Relaxed crystal structures

Li4Sn3O8 (R-3m), relaxed in r2SCAN:
{"group": "R-3m", "cell": {"a": 6.171, "c": 15.474}, "sites": [["Li", "3a", 0, 0, 0], ["Li", "3b", 0, 0, 0.5], ["Li", "6c", 0, 0, 0.3602], ["Sn", "9d", 0.5, 0, 0.5], ["O", "6c", 0, 0, 0.2389], ["O", "18h", 0.1602, 0.8398, 0.0954]]}

Li4Sn3O8 (R-3m), relaxed in r2SCAN:
{"group": "R-3m", "cell": {"a": 6.148, "c": 14.785}, "sites": [["Li", "9e", 0.5, 0, 0], ["Li", "3b", 0, 0, 0.5], ["Sn", "9d", 0.5, 0, 0.5], ["O", "6c", 0, 0, 0.2493], ["O", "18h", 0.1632, 0.8368, 0.0947]]}
